Relaxed structures: Ge/In0.0625Ga0.9375P0.3125Sb0.6875 on In0.75Al0.25P(110)

Each layer is strained to the substrate's lattice, and an alloy is one quasirandom cell.

Bulk Ge, strained in its (110) plane (Ge), relaxed in r2SCAN+rVV10:
{"group": "Imma", "cell": {"a": 3.963, "b": 4.087, "c": 5.78}, "sites": [["Ge", "4e", 0, 0.25, 0.1233]]}

Bulk In0.0625Ga0.9375P0.3125Sb0.6875, strained in its (110) plane (15 Ga, 1 In, 5 P and 11 Sb atoms), relaxed in r2SCAN+rVV10:
32
Lattice="8.1741 0 0 0 11.56 0 0 0 8.5112" pbc="T T T"
Ga 3.978 0.127 1.082
Sb 1.984 4.144 1.075
P 6.185 4.08 1.089
In 4.242 5.648 1.068
Ga 8.009 5.572 1.07
Sb 6.121 10.207 1.09
P 2.062 10.252 1.1
Ga 0.125 0.044 1.2
Ga 2.036 8.845 3.02
P 0.009 1.434 3.14
Ga 6.127 2.736 3.071
Sb 0.006 7.189 3.138
P 4.085 1.418 3.16
Ga 2.053 2.668 3.187
Sb 4.062 7.284 3.218
Ga 6.13 8.736 3.203
Ga 8.171 0.181 5.133
Ga 4.089 0.254 5.323
Sb 2.064 4.202 5.295
Sb 6.101 4.218 5.316
Ga 0.017 5.769 5.332
Ga 4.057 5.811 5.307
Sb 2.043 10.205 5.302
Sb 6.127 10.237 5.288
Ga 2.187 2.761 7.435
Sb 4.068 7.319 7.415
Ga 6.163 8.792 7.431
Sb 0.011 1.387 7.451
P 4.097 1.415 7.496
Sb 0.004 7.197 7.52
Ga 6.019 2.82 7.588
Ga 2.005 8.889 7.635

A superlattice of the two layers (30 Ga, 64 Ge, 2 In, 10 P and 22 Sb atoms), relaxed in r2SCAN:
128
Lattice="8.1742 0 0 0 11.56 0 0 0 32.8735" pbc="T T T"
Ge 4.092 0.072 0.927
Ge 2.08 4.34 1.018
Ge 6.094 4.34 0.987
Ge 2.062 10.186 0.963
Ge 6.111 10.177 1.001
Ge 0.002 5.699 1.065
Ge 4.086 5.763 1.145
Ge 8.168 11.521 1.09
Ge 4.088 1.524 2.948
Ge -0.001 1.517 2.998
Ge 2.044 2.93 3.011
Ge 6.13 2.934 3
Ge 0.001 7.292 2.958
Ge 4.087 7.309 3.03
Ge 2.054 8.726 2.963
Ge 6.121 8.722 2.983
Ge 4.088 0.027 4.93
Ge 8.173 0.04 4.972
Ge 2.04 4.401 4.977
Ge 6.134 4.404 4.983
Ge 0.002 5.838 4.961
Ge 4.085 5.823 4.986
Ge 2.037 10.17 4.969
Ge 6.137 10.171 4.967
Ge 4.087 1.502 6.929
Ge 2.042 2.928 6.943
Ge 6.131 8.714 6.948
Ge 0 1.504 6.954
Ge 6.132 2.931 6.966
Ge 0 7.289 6.954
Ge 4.087 7.29 6.955
Ge 2.043 8.717 6.971
Ge 4.089 0.049 8.937
Ge 8.172 0.051 8.944
Ge 2.046 4.388 8.918
Ge 0.002 5.814 8.931
Ge 4.085 5.815 8.917
Ge 6.132 10.183 8.922
Ge 6.127 4.389 8.962
Ge 2.043 10.183 8.965
Ge 0.001 1.518 10.929
Ge 4.086 1.502 10.946
Ge 2.047 2.938 10.9
Ge -0.001 7.282 10.91
Ge 4.088 7.28 10.881
Ge 6.128 8.701 10.883
Ge 6.127 2.942 10.973
Ge 2.046 8.705 10.953
Ge 6.141 10.179 12.841
Ge 4.099 0.027 12.943
Ge 8.165 0.031 12.891
Ge 2.045 4.422 12.857
Ge 0.012 5.846 12.91
Ge 4.074 5.856 12.872
Ge 6.129 4.421 12.972
Ge 2.033 10.179 12.952
Ge 2.036 2.805 14.693
Ge 4.09 7.334 14.829
Ge 6.148 8.668 14.757
Ge 0.023 1.425 14.903
Ge 6.155 2.849 14.912
Ge 8.153 7.232 14.949
Ge 4.075 1.452 14.965
Ge 2.017 8.732 14.976
In 4.255 5.66 16.78
Ga 8.017 5.656 16.836
Ga 0.142 0.065 16.948
P 6.226 4.092 16.929
Sb 1.968 4.156 16.904
P 2.037 10.155 16.944
Sb 6.133 10.164 16.918
Ga 3.946 0.058 17.011
Ga 6.139 2.687 18.894
Ga 2.023 8.776 18.877
P 0.01 1.364 18.962
P 4.086 1.366 19.044
Ga 2.046 2.614 19.004
Sb 0.002 7.131 19.001
Sb 4.06 7.21 19.019
Ga 6.13 8.677 19.038
Ga 8.172 0.127 20.967
Sb 2.067 4.144 21.124
Sb 6.097 4.161 21.136
Ga 4.057 5.759 21.131
Sb 2.051 10.16 21.132
Sb 6.12 10.189 21.122
Ga 4.088 0.219 21.187
Ga 0.016 5.7 21.175
Sb 0.009 1.334 23.287
P 4.094 1.369 23.343
Ga 2.185 2.715 23.281
Sb 0.004 7.142 23.348
Sb 4.07 7.255 23.253
Ga 6.162 8.735 23.266
Ga 6.016 2.769 23.403
Ga 2.008 8.827 23.443
Ga 3.976 0.063 25.414
P 6.184 4.039 25.403
Sb 1.984 4.106 25.439
Ga 8.006 5.531 25.413
Sb 6.118 10.138 25.448
P 2.065 10.186 25.41
In 4.244 5.615 25.45
Ga 0.127 11.531 25.539
Ga 2.036 8.794 27.328
Ga 6.133 2.666 27.353
P 0.007 1.362 27.477
P 4.088 1.366 27.468
Ga 2.049 2.605 27.54
Sb 0.004 7.143 27.482
Sb 4.064 7.241 27.623
Ga 6.135 8.706 27.596
Ga 8.172 0.159 29.511
Ga 4.087 0.222 29.623
Sb 6.105 4.131 29.569
Ga 0.013 5.673 29.646
Sb 2.049 10.173 29.57
Sb 2.064 4.107 29.683
Ga 4.067 5.71 29.686
Sb 6.125 10.193 29.704
P 4.089 1.419 31.783
Sb 0.003 1.459 31.805
Sb 0.003 7.19 31.772
Sb 4.086 7.201 31.823
Ga 2.038 8.802 31.831
Ga 5.974 2.874 31.895
Ga 6.138 8.784 31.903
Ga 2.205 2.854 31.971
